Relaxed structures: GaAs0.125P0.875/In0.125Ga0.875P on In0.125Ga0.875P(001)

Each layer is strained to the substrate's lattice, and an alloy is one quasirandom cell.

Bulk GaAs0.125P0.875, strained in its (001) plane (GaAs0.125P0.875), relaxed in r2SCAN+rVV10:
{"group": "C2", "cell": {"a": 10.982, "b": 10.982, "c": 10.874, "beta": 90.0}, "sites": [["As", "4c", 0.1258, 0.1249, 0.126], ["Ga", "2a", 0, 0.2556, 0], ["Ga", "2a", 0, 0.7497, 0], ["Ga", "2b", 0, 0.2499, 0.5], ["Ga", "2b", 0, 0.7491, 0.5], ["Ga", "4c", 0.0003, 0.5006, 0.7491], ["Ga", "4c", 0.0027, 0.9973, 0.7466], ["Ga", "4c", 0.247, 0.7523, 0.7458], ["Ga", "4c", 0.2473, 0.4975, 0.0034], ["Ga", "4c", 0.2496, 0.5004, 0.5009], ["Ga", "4c", 0.2499, 0.7498, 0.25], ["P", "4c", 0.1241, 0.625, 0.126], ["P", "4c", 0.1241, 0.625, 0.624], ["P", "4c", 0.1249, 0.3759, 0.376], ["P", "4c", 0.125, 0.874, 0.874], ["P", "4c", 0.125, 0.874, 0.376], ["P", "4c", 0.1251, 0.376, 0.8739], ["P", "4c", 0.1259, 0.125, 0.624]]}

A superlattice of the two layers (4 As, 44 Ga, 4 In and 44 P atoms), relaxed in r2SCAN:
96
Lattice="7.7655 0 0 0 7.7655 0 0 0 32.7911" pbc="T T T"
Ga 7.742 7.732 0.641
Ga 0.019 3.915 0.692
Ga 3.909 7.741 0.673
Ga 3.865 3.903 0.754
P 5.843 3.895 2.045
P 5.838 7.751 2.027
P 1.922 3.916 2.086
As 1.93 7.729 2.066
Ga 5.871 1.938 3.364
Ga 1.891 1.978 3.41
Ga 5.833 5.823 3.413
Ga 1.935 5.784 3.496
As 3.892 1.945 4.77
P 7.753 1.944 4.78
P 3.901 5.817 4.791
P 7.748 5.818 4.8
Ga 7.76 0.001 6.129
Ga 7.753 3.879 6.139
Ga 3.893 3.919 6.173
Ga 3.886 7.726 6.162
P 1.933 3.887 7.491
P 5.831 3.886 7.498
P 1.931 7.759 7.485
P 5.832 7.761 7.491
Ga 1.936 1.936 8.831
Ga 5.826 1.943 8.824
Ga 1.929 5.827 8.841
Ga 5.834 5.821 8.833
P 3.89 1.938 10.162
P 7.756 1.945 10.18
P 3.889 5.828 10.168
P 7.757 5.821 10.185
Ga 3.925 0.004 11.512
Ga 3.887 3.878 11.499
Ga 7.757 3.886 11.533
Ga 7.721 7.763 11.513
P 1.957 3.881 12.845
As 1.938 0.005 12.899
P 5.805 3.887 12.865
P 5.825 7.762 12.908
Ga 5.842 1.965 14.225
Ga 1.96 5.758 14.246
Ga 5.803 5.802 14.248
Ga 1.92 2.011 14.257
P 0.011 5.723 15.534
P 7.758 2.05 15.58
P 3.866 5.811 15.629
As 3.887 1.948 15.678
Ga 0.012 3.912 17.009
In 0.026 7.749 16.99
Ga 3.856 7.696 17.044
Ga 3.873 3.946 17.06
P 5.838 3.988 18.345
P 1.932 3.894 18.421
P 5.742 7.654 18.405
P 2.021 7.758 18.503
Ga 1.961 1.96 19.809
In 5.815 1.953 19.794
Ga 1.946 5.809 19.821
Ga 5.82 5.807 19.819
P 0.093 1.94 21.232
P 0.001 5.824 21.172
P 3.883 5.811 21.175
P 3.797 1.95 21.252
Ga 0.018 3.895 22.546
Ga 3.869 3.898 22.54
Ga 3.867 7.748 22.545
Ga 0.018 7.753 22.549
P 5.823 0.002 23.887
P 1.957 3.895 23.887
P 5.811 3.882 23.864
P 1.944 7.755 23.91
Ga 1.959 1.957 25.232
Ga 5.806 1.958 25.231
Ga 1.957 5.812 25.227
Ga 5.806 5.81 25.226
P 0.002 2.032 26.538
P 0.012 5.742 26.514
P 3.88 1.939 26.619
P 3.866 5.828 26.595
Ga 0.024 3.903 27.951
Ga 3.862 3.898 27.954
In 0.02 7.757 27.98
Ga 3.862 7.751 27.971
P 5.825 3.974 29.247
P 1.946 3.881 29.354
P 5.722 7.674 29.368
P 2.041 0.006 29.455
In 5.808 1.98 30.746
Ga 1.967 5.803 30.749
Ga 5.799 5.787 30.73
Ga 1.968 1.966 30.768
P 3.89 5.788 32.125
P 7.758 5.809 32.061
P 0.091 1.954 32.175
P 3.8 1.971 32.222
